Computed properties of Mo2CrNiN (P4/mmm)

Mo2CrNiN was modelled from Mo2CrPtN (P4/mmm; itself a constructed crystal) by replacing Pt by Ni.

How was it computed?
We optimised the atoms and lattice with plane-wave PBEsol in VASP, keeping the symmetry. We then ran the hybrid HSE06 (VASP) on the result. For comparison we relaxed it with the machine-learned potential MACE-MPA-0.

Computing times, on virtual CPUs of a shared Intel Xeon server
Method | k-points | One run
PBEsol (VASP) | 10×10×10 | not given
MN15-L (VASP) | 10×10×10 | not given
TPSS (Quantum ESPRESSO) | 10×10×10 | 5.6 min on 8 CPUs
HSE06 (VASP) | 8×8×8 | not given
RPA@PBEsol (VASP) | n/a | not given
MACE-MPA-0 | n/a | under 1 s on 1 CPU
PBEsol+DMFT (w2dynamics) | 16×14×14 | not given
One run is the wall time to compute the 5-atom cell from scratch, at fixed geometry with those k-points, plus any analysis of its bands, orbitals and charges, which differs between methods. HSE06 (VASP) takes its exact exchange from every second k-point along each axis. The RPA's time for a cell covers about twenty starts of its program, on the primitive cell and several k-meshes, which count as one run. DMFT's k-points and times are for primitive cells, which can have fewer atoms, and one run covers its bands and all the iterations of its loop.

A machine-learned potential finds that this structure, once disturbed, distorts and gains at least 76 meV per atom. The properties listed below are for a state with no moment on Cr or Ni. HSE06 tends to make a metal's bands too wide and its moments too large, so a GGA is often nearer to measurement. The density of states is a broadened average over interpolated bands, and can be 20% or more from the value at the Fermi level itself.

Where are the atoms?
The crystal is tetragonal (P4/mmm). Its primitive cell in JSON:
{"lattice_angstrom": [[4.0206, 0.0, 0.0], [0.0, 4.0206, 0.0], [0.0, 0.0, 3.7179]], "species": ["N", "Cr", "Mo", "Mo", "Ni"], "fractional": [[0.0, 0.0, 0.5], [0.0, 0.0, 0.0], [0.0, 0.5, 0.5], [0.5, 0.0, 0.5], [0.5, 0.5, 0.0]]}

What does the calculation predict?
Formation energy (eV/atom): PBEsol gives −0.173, MACE-MPA-0 gives −0.133
Volume per atom (Å³): PBEsol gives 12.02, MACE-MPA-0 gives 12.50
Bulk modulus (GPa): MACE-MPA-0 gives 256
Density of states at E_F (states/eV per atom): PBEsol gives 1.04, HSE06 gives 0.56
Highest phonon at Γ (cm⁻¹): PBEsol gives 784, MACE-MPA-0 gives 496

It has no band gap in PBEsol, and the states at the Fermi level are mainly Mo d, Cr d and Ni d. It has none in HSE06 either. Dynamical mean-field theory (PBEsol+DMFT in w2dynamics; U = 5.7 eV and J = 0.7 eV on Cr d; U = 3.7 eV and J = 0.53 eV on Mo d; U = 8.9 eV and J = 0.93 eV on Ni d; a static U of 6 eV on N p) describes the paramagnet at 600 K. Such results depend on U and J, and some true Mott insulators stay metals. The paramagnet is a Fermi liquid. It has a mass enhancement of 1.4 and no large unscreened d moment.

What is known of its stability?
At 0 K, PBEsol finds it unstable, with imaginary vibration at the zone centre (down to 113i cm⁻¹). The RPA's numerical error is about 5 meV per atom in a crystal with a clear gap and 15 in one without (40 in a magnetic metal), or at times three times that, so it doesn't resolve smaller differences. Its formation energies count from magnetic elements whose own energies can be 0.1 to 0.2 eV per atom off. In RPA@PBEsol (VASP), at the PBEsol geometry and so with some strain energy, this crystal's formation energy from the elements is −0.052 eV/atom.